Relaxed structures: amorphous SiO2/HfO2 with an oxide layer of 50% Eu and 50% Ho

Each slab has the added oxide between SiO2 below and HfO2 above. Learned potentials melted, quenched and relaxed it. DFT then relaxed only its middle, for up to 12 steps.

A slab (Eu4Hf24Ho4O108Si24), relaxed in r2SCAN:
164
Lattice="10.5 0 0 0 10.5 0 0 0 29" pbc="T T F"
O 3.771 7.743 5.21
O 9.585 5.311 5.313
O 9.465 2.635 5.436
O 9.933 0.17 5.488
O 1.26 6.575 5.487
O 5.697 9.625 5.49
O 1.648 9.165 5.588
O 7.476 1.032 5.851
Si 2.315 7.725 5.906
O 9.752 8.157 5.866
O 6.062 6.858 5.981
Si 5.131 8.196 5.997
Si 10.224 6.617 6.051
Si 9.016 1.282 6.204
O 4.958 1.707 6.187
Si 9.757 3.975 6.241
Si 0.182 9.459 6.204
Si 6.038 0.501 6.313
O 5.662 4.224 6.555
O 0.708 3.971 6.958
Si 4.71 3.021 7.125
O 3.136 3.356 7.153
Si 5.891 5.716 7.155
O 8.655 4.036 7.43
O 2.402 7.455 7.516
O 9.818 6.382 7.623
O 4.741 8.423 7.568
O 9.345 1.273 7.825
O 0.458 9.829 7.779
O 6.136 0.165 7.873
Si 1.774 3.389 8.024
O 4.539 5.926 8.047
O 7.151 5.95 8.144
Si 8.667 5.42 8.264
Si 3.788 7.325 8.323
O 1.317 1.88 8.455
Si 0.189 0.711 8.613
O 5.104 2.772 8.669
O 2.015 4.367 9.269
Si 6.041 0.001 9.512
O 8.979 5.132 9.809
O 3.461 7.55 9.863
O 4.687 9.763 10.046
O 10.438 0.442 10.173
O 7.288 9.7 10.206
Si 5.305 2.779 10.263
O 6.036 1.35 10.436
O 8.536 7.562 10.746
O 3.819 3.055 10.793
Si 2.578 4.13 10.779
Si 4.445 8.369 10.853
O 5.892 7.627 10.958
O 6.314 3.747 11.117
Si 9.004 6.08 11.102
Si 7.28 8.435 11.244
O 1.356 3.252 11.453
O 2.898 5.463 11.536
O 0.696 8.824 11.664
Si 0.174 10.314 11.658
O 10.397 5.961 11.849
O 7.931 5.473 12.232
Ho 1.793 7.098 12.309
O 3.714 8.354 12.271
O 1.388 0.739 12.447
Si 6.861 4.252 12.548
O 9.439 0.11 12.69
Si 1.652 2.331 12.727
O 7.304 8.74 12.852
O 4.975 0.231 13.376
O 3.077 2.67 13.417
O 7.826 3.3 13.471
O 5.651 4.708 13.511
Ho 9.818 4.675 13.594
Ho 7.294 0.403 13.653
O 0.51 2.74 13.841
O 1.264 5.594 14.138
Eu 4.323 8.751 14.381
O 2.008 8.255 14.486
Hf 4.244 1.497 14.614
Eu 0.21 0.434 14.666
O 9.383 6.548 14.673
Si 5.284 5.204 15.027
O 5.496 6.844 14.982
Ho 7.637 7.742 14.972
O 8.732 1.264 15.113
O 6.101 1.942 15.161
O 2.271 1.326 15.388
Hf 0.691 7.089 15.351
O 6.702 9.595 15.357
Eu 1.802 3.719 15.529
O 9.616 9.008 15.546
O 3.923 4.548 15.571
Hf 7.924 2.956 15.695
O 9.567 4.071 15.82
O 4.122 10.36 15.949
O 6.506 4.762 16.093
O 1.397 5.742 16.737
O 0.748 10.27 17.035
Si 10.03 9.22 17.132
Eu 6.152 0.329 17.163
Hf 2.622 0.628 17.315
O 0.108 7.696 17.383
O 7.594 2.094 17.485
O 1.446 2.428 17.475
O 7.793 7.063 17.502
O 4.33 1.791 17.565
O 4.442 6.602 17.882
Hf 6.336 5.657 18.017
Hf 9.729 5.912 18.056
O 8.846 9.578 18.168
Hf 2.588 5.779 18.344
O 8.208 4.664 18.445
O 3.351 9.553 18.407
O 6.116 9.256 18.822
O 0.611 4.87 18.986
O 3.034 4.092 19.095
O 5.877 4.055 19.054
Hf 4.433 2.659 19.329
Hf 1.017 2.93 19.305
Hf 7.773 2.875 19.285
Hf 4.396 8.216 19.284
Hf 7.822 8.249 19.289
O 9.655 2.147 19.674
O 6.258 6.875 19.748
O 9.369 6.925 19.701
O 2.611 1.631 19.758
O 6.187 1.62 19.791
O 2.72 7.04 19.798
O 0.891 2.932 21.421
O 4.396 2.931 21.415
O 7.895 2.932 21.418
O 0.896 8.183 21.431
O 4.398 8.184 21.431
O 7.899 8.186 21.432
O 0.895 0.405 21.618
O 4.396 0.404 21.617
O 7.896 0.405 21.625
O 0.897 5.657 21.619
O 4.397 5.657 21.614
O 7.896 5.66 21.619
Hf 2.646 1.521 21.901
Hf 6.145 1.52 21.903
Hf 9.645 1.523 21.907
Hf 2.647 6.774 21.912
Hf 6.146 6.775 21.911
Hf 9.647 6.775 21.913
Hf 0.895 4.185 23.005
Hf 4.396 4.184 22.999
Hf 7.894 4.184 23.003
Hf 0.895 9.439 23.014
Hf 4.395 9.438 23.014
Hf 7.896 9.437 23.018
O 2.645 0.088 23.435
O 6.142 0.085 23.439
O 9.646 0.087 23.439
O 2.647 2.893 23.37
O 6.144 2.89 23.372
O 9.642 2.892 23.378
O 2.647 5.333 23.433
O 6.143 5.331 23.432
O 9.645 5.332 23.433
O 2.646 8.145 23.385
O 6.147 8.142 23.387
O 9.648 8.144 23.388

A slab (Eu4Hf24Ho4O108Si24), relaxed in r2SCAN:
164
Lattice="10.5 0 0 0 10.5 0 0 0 29" pbc="T T F"
O 0.125 0.099 5.197
O 0.422 7.996 5.254
O 2.744 9.601 5.403
O 8.546 9.056 5.5
O 8.246 1.367 5.621
Si 1.164 9.407 5.662
O 7.656 3.997 5.805
O 8.871 6.288 5.764
Si 9.131 0.048 5.903
Si 9.46 7.758 5.984
O 6.388 6.367 6.34
O 4.395 0.877 6.353
O 4.925 8.612 6.418
Si 7.702 5.45 6.54
Si 7.792 2.586 6.611
Si 3.871 9.848 6.588
O 3.899 6.18 7.061
Si 5.206 7.167 7.101
O 3.931 3.467 7.165
O 6.352 2.299 7.264
O 1.158 9.436 7.274
Si 4.771 2.083 7.396
O 9.299 10.493 7.533
O 9.624 7.905 7.62
O 8.867 2.793 7.822
Si 3.706 4.853 7.996
O 7.91 5.144 8.145
Si 10.282 9.322 8.08
O 3.472 9.816 8.176
O 2.251 5.004 8.695
O 5.641 7.363 8.666
O 4.45 1.598 8.91
Si 8.786 3.986 8.933
O 10.291 4.464 9.243
O 4.714 5.034 9.281
Si 3.923 0.185 9.454
O 10.455 9.393 9.623
Si 1.265 4.468 9.887
Si 5.028 6.512 9.951
O 2.605 0.527 10.277
O 8.124 3.487 10.279
O 1.694 2.975 10.441
O 5.066 10.094 10.42
O 3.671 7.197 10.589
O 7.074 1.231 11.073
Si 0.32 9.651 11.136
Si 1.795 1.551 11.218
O 1.244 5.418 11.193
O 6.013 6.207 11.209
O 0.407 0.751 11.425
O 1.614 8.758 11.449
Si 6.033 0.078 11.637
Si 7.549 2.705 11.552
O 6.177 3.624 11.905
Si 2.933 7.925 11.864
O 6.918 9.242 11.999
O 9.564 9.183 11.975
Si 6.243 5.23 12.498
O 2.531 1.606 12.653
O 3.941 8.784 12.738
O 8.55 2.788 12.8
Si 1.502 5.431 12.818
O 5.361 0.789 12.933
Ho 4.231 2.982 12.868
Si 8.277 9.319 12.88
O 2.339 6.869 13.044
O 7.615 5.448 13.244
O 2.43 4.21 13.254
O 5.033 5.125 13.584
O 0.105 5.633 13.657
O 8.073 0.143 13.803
O 8.589 8.074 13.904
Ho 8.963 4.229 14.278
Eu 4.099 7.872 14.701
Eu 2.352 0.911 14.829
O 4.829 2.37 14.817
O 6.194 8.373 14.957
O 0.709 9.903 15.02
O 0.26 2.864 15.13
Eu 6.057 0.576 15.177
Ho 9.546 0.755 15.28
Si 7.719 8.011 15.294
Eu 0.159 7.459 15.403
O 7.907 2.425 15.692
O 3.713 9.901 15.701
Ho 4.837 4.303 15.772
O 2.712 3.045 15.95
O 3.728 6.079 15.934
O 8.316 6.572 15.872
Si 1.26 3.833 16.003
O 8.345 9.361 16.044
O 1.153 5.459 16.068
O 6.471 4.637 17.326
O 1.689 7.938 17.275
O 6.821 0.675 17.514
O 1.65 0.832 17.488
O 9.388 0.864 17.584
O 1.007 3.52 17.593
Hf 8.049 2.53 17.713
O 9.074 4.337 17.717
Hf 2.941 6.296 17.721
O 6.946 7.87 17.729
O 4.176 7.958 17.703
O 4.132 0.953 17.762
O 3.84 4.317 17.849
O 9.523 7.796 17.756
Hf 2.954 9.665 17.836
Hf 8.039 6.108 17.956
Hf 2.792 2.495 18.132
Hf 8.09 9.574 18.086
O 1.338 5.957 19.021
O 6.609 2.678 19.122
Hf 0.285 0.828 19.16
Hf 5.54 0.862 19.184
Hf 0.052 4.27 19.198
Hf 5.424 4.401 19.17
Hf 0.375 7.776 19.161
Hf 5.528 7.863 19.221
O 1.426 9.548 19.27
O 6.637 6.059 19.454
O 6.644 9.615 19.516
O 1.452 2.447 19.644
O 9.355 2.528 19.568
O 9.363 6.051 19.637
O 4.102 6.173 19.556
O 4.117 9.633 19.592
O 9.414 9.635 19.637
O 4.176 2.606 19.693
O 0.026 0.835 21.294
O 5.274 0.834 21.282
O 0.025 4.337 21.295
O 5.274 4.341 21.287
O 0.027 7.832 21.294
O 5.273 7.833 21.284
O 2.747 0.834 21.48
O 7.999 0.835 21.484
O 2.744 4.337 21.475
O 8 4.336 21.484
O 2.744 7.831 21.48
O 7.998 7.835 21.487
Hf 3.863 2.586 21.762
Hf 9.116 2.585 21.775
Hf 3.864 6.085 21.767
Hf 9.116 6.087 21.778
Hf 3.862 9.583 21.764
Hf 9.114 9.585 21.776
Hf 1.281 0.833 22.875
Hf 6.524 0.834 22.869
Hf 1.282 4.334 22.876
Hf 6.528 4.335 22.872
Hf 1.279 7.832 22.878
Hf 6.524 7.834 22.873
O 5.231 2.586 23.236
O 10.486 2.585 23.249
O 5.23 6.093 23.245
O 5.231 9.586 23.237
O 10.487 9.586 23.248
O 2.429 2.587 23.291
O 7.673 2.585 23.296
O 2.428 6.08 23.298
O 7.672 6.083 23.3
O 10.483 6.09 23.255
O 2.429 9.582 23.297
O 7.673 9.585 23.3

A slab (Eu4Hf24Ho4O108Si24), relaxed in r2SCAN:
164
Lattice="10.5 0 0 0 10.5 0 0 0 29" pbc="T T F"
O 7.008 1.477 5.198
O 7.602 4.289 5.231
O 7.91 9.407 5.284
O 3.692 1.853 5.399
O 3.615 4.779 5.499
O 8.846 6.849 5.457
O 2.352 7.379 5.574
O 5.194 10.15 5.602
O 0.074 8.82 5.807
Si 6.789 10.482 5.843
O 2.514 9.981 5.901
Si 7.038 2.917 5.968
Si 9.007 8.393 6.01
Si 7.943 5.652 6.104
Si 3.836 0.393 6.152
Si 3.943 3.288 6.153
Si 2.973 6.073 6.321
Si 1.629 8.667 6.295
O 6.534 6.389 6.416
O 5.534 3.272 6.509
O 8.116 2.613 7.134
O 1.665 5.462 7.073
O 4.109 6.675 7.327
O 2.869 3.189 7.383
O 8.678 5.124 7.468
O 6.96 10.434 7.463
O 8.649 8.45 7.608
O 0.127 3.354 7.686
Si 5.672 6.67 7.747
O 3.984 0.674 7.758
Si 1.584 4.051 7.851
O 1.655 8.47 7.921
Si 9.042 3.619 7.982
O 6.181 8.06 8.443
Si 7.398 9.168 8.384
O 5.913 5.393 8.715
Si 3.416 0.668 9.307
O 2.238 1.748 9.482
O 1.829 4.285 9.45
Si 2.079 8.356 9.461
O 8.785 3.6 9.567
O 2.72 9.801 9.771
O 5.491 3.283 9.888
O 3.277 7.354 9.884
O 7.704 9.377 9.912
Si 5.703 4.863 10.224
O 0.796 7.815 10.329
O 4.587 0.95 10.447
Si 1.815 2.985 10.42
O 7.169 1.194 10.646
Si 5.791 2.003 10.808
Si 9.596 3.888 10.941
O 0.296 2.795 10.959
O 10.078 5.439 11.04
O 4.544 5.546 11.087
O 6.932 4.978 11.276
Si 7.532 10.219 11.271
Si 0.619 6.628 11.45
Si 3.455 6.71 11.383
O 2.73 2.995 11.732
O 2.06 5.943 11.727
O 8.913 9.945 12.035
O 8.71 3.455 12.233
O 6.039 2.711 12.287
O 6.337 9.806 12.316
O 2.117 0.375 12.5
Si 7.172 3.89 12.477
O 3.691 7.832 12.537
Si 2.49 1.902 12.948
O 0.2 7.325 12.85
Ho 4.261 9.993 13.165
Eu 10.381 0.34 13.317
O 3.974 1.786 13.582
O 1.175 2.35 13.82
O 6.957 4.402 13.969
O 8.317 0.835 14.162
Ho 7.488 9.123 14.24
O 8.288 6.962 14.732
Hf 10.241 7.311 14.725
O 5.28 8.871 14.771
Eu 4.774 3.7 14.855
O 3.608 5.461 14.904
O 9.95 9.286 14.932
Eu 3.35 7.484 15.166
O 3.154 10.204 15.268
O 8.964 3.121 15.546
O 10.324 5.416 15.463
Hf 8.167 5.026 15.577
Ho 0.751 3.258 15.79
Hf 7.835 1.456 15.9
O 3.029 2.557 15.89
Si 2.768 0.996 16.142
O 5.981 2.191 16.139
O 7.342 9.966 16.175
O 1.166 7.502 16.256
O 1.165 0.956 16.461
O 6.409 5.264 16.479
Ho 5.432 9.531 17.055
Eu 10.383 9.685 17.248
O 4.01 7.64 17.428
O 3.727 0.775 17.538
O 9.063 1.044 17.488
O 1.405 4.413 17.491
O 9.035 4.893 17.501
Hf 0.261 6.089 17.608
O 9.398 7.663 17.602
O 4.332 4.251 17.876
Hf 5.257 2.362 18.049
Hf 5.438 6.12 18.028
O 6.511 7.955 18.094
O 6.274 0.577 18.478
O 6.984 2.948 18.768
O 1.6 9.53 18.8
Hf 2.66 4.254 19.079
O 1.653 6.325 19.061
Hf 8.078 1.011 19.221
O 1.712 2.468 19.187
Hf 8.151 7.658 19.174
Hf 2.915 7.92 19.198
Hf 2.628 0.754 19.32
Hf 8.325 4.337 19.265
O 6.94 5.836 19.305
O 8.934 9.607 19.527
O 4.136 2.421 19.728
O 9.48 6.092 19.713
O 4.134 6.175 19.684
O 4.02 9.579 19.734
O 9.289 2.595 19.779
O 2.875 0.842 21.343
O 8.124 0.825 21.342
O 2.875 4.336 21.336
O 8.124 4.326 21.337
O 2.874 7.845 21.339
O 8.124 7.829 21.34
O 0.154 0.836 21.538
O 5.404 0.833 21.535
O 0.154 4.333 21.538
O 5.404 4.333 21.532
O 0.152 7.838 21.539
O 5.404 7.836 21.534
Hf 4.288 2.584 21.821
Hf 9.54 2.583 21.823
Hf 4.292 6.085 21.817
Hf 9.542 6.082 21.823
Hf 4.287 9.586 21.825
Hf 9.538 9.585 21.826
Hf 1.624 0.838 22.929
Hf 6.873 0.828 22.926
Hf 1.629 4.336 22.924
Hf 6.877 4.328 22.922
Hf 1.626 7.839 22.926
Hf 6.875 7.829 22.925
O 2.922 2.591 23.298
O 5.728 2.582 23.349
O 8.169 2.577 23.294
O 0.484 6.088 23.349
O 2.925 6.088 23.29
O 5.731 6.082 23.346
O 8.174 6.073 23.295
O 2.92 9.59 23.299
O 8.169 9.574 23.3
O 0.479 2.588 23.354
O 0.477 9.59 23.355
O 5.727 9.581 23.352

A slab (Eu4Hf24Ho4O108Si24), relaxed in r2SCAN:
164
Lattice="10.5 0 0 0 10.5 0 0 0 29" pbc="T T F"
O 0.666 5.363 5.108
O 9.705 2.914 5.19
O 4.953 0.424 5.549
O 2.442 7.147 5.478
O 10.183 0.298 5.617
O 7.594 1.298 5.628
O 0.193 8.203 5.715
O 2.316 9.972 5.715
Si 10.303 4.247 5.924
Si 0.956 6.766 5.932
Si 9.18 1.547 5.967
O 4.221 5.457 5.957
O 5.508 2.968 6.084
Si 6.073 1.426 6.231
O 6.653 5.391 6.222
O 4.506 8.368 6.177
Si 0.749 9.684 6.181
Si 3.874 9.891 6.252
O 9.153 5.271 6.383
Si 3.725 6.947 6.414
Si 5.353 4.503 6.601
O 0.578 3.699 7.245
Si 7.882 5.614 7.227
O 0.909 6.389 7.531
O 9.308 1.839 7.565
O 6.154 0.969 7.797
O 0.769 9.697 7.814
O 3.804 10.355 7.816
O 7.91 7.113 7.878
O 3.369 6.848 8.01
O 5.13 4.514 8.222
Si 10.492 2.656 8.341
O 7.689 4.542 8.448
O 1.204 1.643 8.719
Si 2.011 6.292 8.717
Si 4.909 0.551 8.766
O 4.184 2.091 9.025
O 2.66 4.661 9.068
Si 1.203 0.064 9.153
Si 4.045 3.739 9.162
O 9.851 3.611 9.509
Si 7.491 7.217 9.518
Si 8.512 4.51 9.812
O 6.028 6.8 10.001
O 2.613 10.373 10.05
O 1.31 6.644 10.101
O 7.779 8.753 10.122
O 5.555 10.338 10.068
O 8.593 6.116 10.247
O 0.046 10.216 10.246
O 4.598 3.912 10.719
O 7.528 3.669 10.761
O 7.837 0.95 10.908
Si 6.984 10.014 10.885
O 0.247 1.96 11.486
Si 3.047 0.146 11.633
Si 0.067 0.371 11.745
Si 7.635 2.375 11.719
Si 1.092 6.101 11.666
O 0.351 4.645 11.801
Ho 4.966 6.062 11.775
O 3.642 1.646 11.888
Si 4.663 2.905 12.041
O 6.127 2.208 12.346
O 2.584 6.389 12.314
O 0.156 7.238 12.375
O 6.775 9.529 12.406
O 1.564 10.48 12.36
Si 10.442 3.196 12.517
O 3.788 9.488 12.464
O 8.814 2.857 12.736
Eu 8.277 7.695 12.846
O 9.608 10.226 12.841
O 6.59 6.349 12.915
O 4.46 4.05 13.134
Ho 1.854 8.397 13.176
O 0.748 3.05 13.847
Eu 5.659 10.296 14.413
O 8.963 8.14 14.827
O 1.185 9.003 15.051
Ho 9.604 10.178 15.076
Ho 5.102 3.983 15.193
O 5.552 8.389 15.33
O 7.664 0.469 15.528
O 5.491 1.8 15.516
O 7.365 3.516 15.531
O 3.589 0.025 15.729
O 9.803 4.964 15.762
O 3.229 3.08 15.881
Eu 1.001 3.29 15.963
O 4.424 5.812 16.112
Si 8.307 4.607 16.296
O 0.08 1.284 16.398
O 7.504 6.005 16.423
Hf 2.691 8.917 16.443
O 1.939 6.99 16.488
Eu 10.072 7.139 16.542
Hf 5.85 7.114 16.776
Hf 7.141 1.827 16.869
Hf 3.986 1.582 16.973
O 9.338 9.376 17.493
O 8.526 3.751 17.667
O 4.159 8.223 17.72
O 5.605 0.434 17.841
O 5.5 3.022 17.783
O 1.763 4.466 17.829
Hf 3.083 5.959 17.812
O 1.601 9.722 17.835
Hf 10.329 0.508 18.196
O 6.813 8.111 18.309
O 2.655 1.91 18.418
O 8.443 1.389 18.469
O 5.106 5.834 18.497
O 9.484 6.956 18.645
Hf 5.47 9.431 19.105
O 2.213 6.957 19.252
Hf 8.656 8.533 19.269
Hf 5.404 4.155 19.388
O 0.192 1.996 19.485
Hf 1.769 3.336 19.521
Hf 8.986 3.209 19.563
Hf 1.922 8.771 19.626
O 0.013 9.62 19.924
O 7.25 4.308 20.032
O 0.027 4.407 20.018
O 3.495 4.362 19.993
O 3.623 9.732 20.001
O 7.134 9.834 20.075
O 1.846 8.501 21.64
O 8.839 8.501 21.644
O 5.34 3.248 21.654
O 1.837 3.25 21.658
O 8.839 3.252 21.653
O 5.34 8.499 21.651
O 1.843 0.53 21.837
O 5.344 0.527 21.85
O 8.841 0.529 21.844
O 1.845 5.776 21.843
O 5.343 5.775 21.843
O 8.843 5.779 21.841
Hf 0.092 4.664 22.138
Hf 3.593 4.66 22.137
Hf 7.093 4.662 22.133
Hf 0.092 9.916 22.123
Hf 3.592 9.913 22.129
Hf 7.093 9.913 22.134
Hf 1.842 1.995 23.238
Hf 5.343 1.998 23.239
Hf 8.843 2 23.237
Hf 5.344 7.246 23.234
Hf 1.845 7.253 23.227
Hf 8.844 7.251 23.229
O 0.086 3.296 23.615
O 3.592 3.292 23.613
O 7.09 3.293 23.608
O 0.094 8.547 23.594
O 3.587 8.544 23.604
O 7.096 8.541 23.606
O 3.589 0.85 23.658
O 0.095 0.852 23.654
O 7.095 0.85 23.665
O 0.094 6.107 23.657
O 3.595 6.102 23.659
O 7.094 6.1 23.657

A slab (Eu4Hf24Ho4O108Si24), relaxed in r2SCAN:
164
Lattice="10.5 0 0 0 10.5 0 0 0 30" pbc="T T F"
O 9.567 7.525 5.444
O 6.724 8.22 5.423
O 1.742 6.793 5.9
O 4.538 7.1 5.944
Si 8.147 7.855 6.212
Si 0.199 6.823 6.422
Si 5.357 8.448 6.361
O 7.968 3.675 6.592
O 10.166 5.298 6.672
Si 3.17 6.574 6.672
O 4.016 9.436 6.703
O 6.979 1.038 6.885
O 5.403 3.307 6.872
O 3.407 5.007 6.923
O 8.493 9.266 6.994
O 7.877 6.436 7.056
Si 6.842 2.643 7.22
Si 8.683 5.002 7.278
O 6.141 8.973 7.718
Si 7.304 10.127 7.705
Si 4.506 4.257 7.839
O 0.11 7.643 7.824
O 3.148 7.397 8.076
Si 3.329 9.028 8.151
O 1.824 9.548 8.401
O 6.963 2.756 8.83
O 5.345 5.358 8.752
O 3.683 3.305 8.85
O 8.854 4.557 8.851
Si 0.592 8.653 8.988
O 7.638 0.006 9.232
O 9.391 1.949 9.478
O 4.172 9.455 9.467
O 10.077 9.801 9.471
Si 8.327 3.21 9.618
Si 9.026 0.428 9.937
Si 5.352 5.743 10.316
O 0.769 7.753 10.364
Si 3.566 3.468 10.464
O 4.401 7.029 10.52
Si 4.742 8.589 10.719
O 2.075 3.975 10.844
O 6.831 6.104 10.868
O 6.364 8.682 10.92
O 4.679 4.492 11.051
O 8.066 3.464 11.152
O 3.932 2.115 11.27
O 8.731 0.474 11.522
Si 7.249 7.482 11.636
O 8.881 7.623 11.59
Si 10.482 7.245 11.706
O 0.12 5.569 11.829
O 3.896 8.942 12.086
Si 1.503 4.648 12.216
Si 4.229 1.79 12.809
Ho 9.112 3.888 12.85
O 2.554 5.566 12.93
O 5.278 0.528 12.978
Si 8.981 0.424 13.104
O 0.837 3.461 13.134
O 0.643 7.821 13.085
O 2.927 0.748 13.219
O 6.743 7.474 13.17
O 10.496 10.232 13.218
Si 4.051 9.986 13.304
O 9.124 1.88 13.844
O 4.463 2.917 13.898
O 7.936 10.016 13.91
O 7.959 5.074 14.086
Eu 2.635 7.214 14.308
Eu 1.113 1.594 14.518
Si 0.085 9.123 14.488
O 3.969 9.229 14.688
Hf 7.512 8.262 14.773
O 9.437 8.132 15.183
O 1.417 8.722 15.34
Si 7.431 4.934 15.589
O 10.269 10.479 15.595
O 5.932 4.403 15.84
O 3.084 1.58 15.882
Hf 4.824 2.814 15.9
O 1.49 5.72 15.949
O 6.165 8.861 16.042
O 6.179 1.387 16.116
O 7.287 6.52 16.139
O 3.93 6.55 16.153
O 8.471 3.936 16.372
Eu 8.615 1.451 16.518
O 0.479 2.458 16.561
Ho 4.468 10.283 16.719
Si 2.787 5.591 16.926
O 3.341 4.03 16.966
Hf 5.559 7.189 17.113
Eu 10.222 4.927 17.346
Ho 0.172 8.825 17.255
Hf 2.151 2.253 17.632
O 8.999 10.075 17.88
O 2.18 10.479 17.893
O 4.464 1.723 18.109
O 9.615 7.005 18.074
O 2.405 6.443 18.259
O 5.003 8.741 18.279
O 5.463 5.853 18.514
O 1.349 4.034 18.63
O 8.573 1.844 18.971
O 8.765 4.821 19.181
O 0.74 8.654 19.398
O 1.783 1.794 19.582
Hf 8.639 10.376 19.764
Hf 8.797 6.75 19.889
O 7.756 8.531 19.911
Hf 1.885 10.272 19.878
Hf 5.089 1.837 19.997
Hf 1.898 7.13 20.061
O 6.477 3.335 20.214
Hf 5.247 4.975 20.201
Hf 8.569 3.256 20.311
O 3.875 3.396 20.301
O 3.143 8.637 20.365
Ho 5.374 8.87 20.398
Hf 1.721 3.528 20.497
O 6.701 0.439 20.555
O 10.407 0.26 20.68
O 3.759 0.495 20.694
O 3.418 5.843 20.737
O 0.106 6.232 20.688
O 6.945 5.985 20.753
O 10.382 3.464 21.013
O 1.717 2.041 22.314
O 5.229 2.042 22.312
O 8.722 2.048 22.312
O 1.726 7.29 22.307
O 5.221 7.293 22.309
O 8.721 7.295 22.306
O 1.723 4.761 22.503
O 5.222 4.763 22.499
O 8.722 4.768 22.507
O 1.72 10.013 22.504
O 5.221 10.015 22.508
O 8.721 10.018 22.503
Hf 3.471 0.627 22.795
Hf 6.971 0.633 22.797
Hf 10.471 0.633 22.796
Hf 3.472 5.879 22.79
Hf 6.971 5.882 22.789
Hf 10.473 5.88 22.79
Hf 1.721 3.294 23.897
Hf 5.223 3.296 23.894
Hf 8.722 3.295 23.898
Hf 1.72 8.541 23.893
Hf 5.221 8.542 23.895
Hf 8.72 8.545 23.891
O 3.474 1.998 24.264
O 6.976 2.001 24.272
O 10.469 2 24.273
O 3.472 4.441 24.32
O 6.969 4.444 24.318
O 10.473 4.443 24.321
O 3.472 7.246 24.265
O 6.97 7.25 24.264
O 10.474 7.249 24.261
O 3.468 9.689 24.323
O 6.972 9.691 24.321
O 10.47 9.69 24.32

A slab (Eu4Hf24Ho4O108Si24), relaxed in r2SCAN:
164
Lattice="10.5 0 0 0 10.5 0 0 0 29" pbc="T T F"
O 8.241 4.316 5.173
O 5.349 4.508 5.306
O 0.232 5.026 5.293
O 10.277 2.437 5.695
O 2.716 5.594 5.706
O 0.695 7.567 5.763
Si 9.689 3.949 5.879
O 0.072 10.287 5.941
Si 6.854 4.629 5.988
O 8.18 1.117 6.135
Si 1.188 6.043 6.11
O 2.595 9.152 6.122
Si 3.985 4.705 6.232
O 5.634 1.477 6.355
Si 0.996 9.025 6.43
Si 9.772 1.103 6.493
O 3.477 3.138 6.47
O 6.851 6.189 6.498
O 5.046 8.304 6.934
Si 7.044 1.832 7.05
O 6.988 3.467 7.139
Si 4.295 1.884 7.167
Si 3.743 9.258 7.271
Si 5.669 6.847 7.437
O 3.729 0.395 7.485
O 9.613 4.097 7.506
O 4.532 5.652 7.482
O 0.929 5.877 7.721
O 0.747 9.041 8.04
O 9.845 1.242 8.145
O 7.288 1.22 8.546
Si 10.188 5.199 8.544
O 4.702 2.615 8.552
O 3.22 8.6 8.664
O 8.946 6.193 8.829
O 6.398 7.083 8.862
Si 8.75 1.059 9.279
Si 1.768 8.846 9.332
Si 7.643 6.59 9.744
O 8.849 10.047 9.821
O 0.024 4.481 9.94
O 1.544 10.258 10.051
Ho 5.146 1.34 10.277
O 9.003 2.22 10.375
O 7.02 5.313 10.508
O 1.878 7.736 10.512
O 1.133 2.27 10.575
Si 10.302 3.151 10.847
O 7.905 7.788 10.889
Si 7.909 9.47 11.021
O 6.487 10.178 10.977
Si 1.739 0.898 11.136
O 5.928 2.918 11.31
O 3.284 1.057 11.549
Si 6.3 4.402 11.653
Si 2.237 7.567 12.107
O 10.041 3.444 12.385
O 5.141 5.291 12.42
O 2.714 6.073 12.447
O 8.813 9.845 12.357
O 0.883 0.511 12.525
O 0.744 7.81 12.678
O 7.481 4.476 12.76
O 3.309 8.637 12.791
O 3.223 3.534 13.223
Si 9.971 0.033 13.269
Si 3.7 5.053 13.261
Eu 7.199 6.66 13.435
Hf 8.538 3.106 13.72
Eu 2.965 1.516 13.914
O 9.418 1.291 14.113
Si 0.075 7.88 14.13
O 5.708 8.119 14.09
Si 4.322 8.97 14.092
O 9.203 7.049 14.231
O 4.653 0.073 14.257
O 10.345 9.466 14.418
O 3.833 5.475 14.835
O 6.976 2.553 14.967
O 9.057 4.072 15.224
O 6.708 5.65 15.237
O 1 7.326 15.3
O 3.646 8.481 15.477
O 1.554 0.678 15.667
Ho 6.314 0.683 16.07
O 3.343 2.38 16.087
Eu 9.924 5.863 16.211
Ho 5.16 6.853 16.241
Ho 9.921 1.35 16.428
Hf 7.098 3.987 16.491
O 1.18 4.666 16.467
Hf 3.059 4.517 16.57
O 8.331 10.313 16.565
Eu 1.912 8.68 16.822
Si 2.296 1.432 16.958
O 5.164 4.505 17.083
O 3.201 6.517 17.367
O 8.744 2.909 17.488
O 8.007 5.704 17.479
O 5.528 9.85 17.494
O 1.069 2.288 17.64
O 6.268 2.305 17.59
O 10.14 7.598 17.751
O 2.746 0.213 17.952
O 0.186 10.333 18.02
Hf 8.906 9.369 18.298
O 3.09 3.49 18.421
O 5.605 6.786 18.403
Hf 5.023 3.379 18.935
O 7.75 0.48 19.086
O 2.073 8.27 19.142
Hf 7.381 6.249 19.231
O 7.475 8.335 19.195
Hf 8.086 2.479 19.266
O 6.912 4.187 19.334
Hf 3.748 6.833 19.32
Hf 5.871 10.11 19.34
Hf 1.328 3.263 19.508
O 1.74 5.435 19.546
Hf 0.405 6.883 19.505
Hf 1.455 10.264 19.648
O 5.098 1.525 19.847
O 9.515 5.478 19.844
O 9.92 2.103 19.871
O 4.51 5.106 19.988
O 4.597 8.649 19.966
O 10.165 8.815 20.005
O 1.939 1.576 20.13
O 3.105 3.392 21.541
O 8.354 3.386 21.542
O 3.103 6.887 21.541
O 8.353 6.89 21.541
O 3.103 10.386 21.54
O 8.353 10.389 21.542
O 0.384 3.387 21.737
O 5.632 3.387 21.739
O 0.382 6.883 21.738
O 5.632 6.889 21.736
O 0.38 10.386 21.738
O 5.633 10.388 21.738
Hf 4.521 1.637 22.022
Hf 9.769 1.637 22.024
Hf 4.519 5.138 22.024
Hf 9.769 5.135 22.024
Hf 4.519 8.639 22.023
Hf 9.768 8.634 22.023
Hf 1.857 3.387 23.127
Hf 7.106 3.387 23.128
Hf 1.856 6.884 23.128
Hf 7.105 6.888 23.126
Hf 1.855 10.385 23.125
Hf 7.107 10.387 23.129
O 3.153 1.639 23.493
O 8.403 1.64 23.499
O 3.152 5.14 23.5
O 8.4 5.138 23.496
O 0.712 8.635 23.548
O 3.153 8.637 23.498
O 8.404 8.637 23.5
O 0.711 1.637 23.55
O 5.961 1.637 23.553
O 0.709 5.135 23.554
O 5.959 5.139 23.551
O 5.961 8.64 23.55
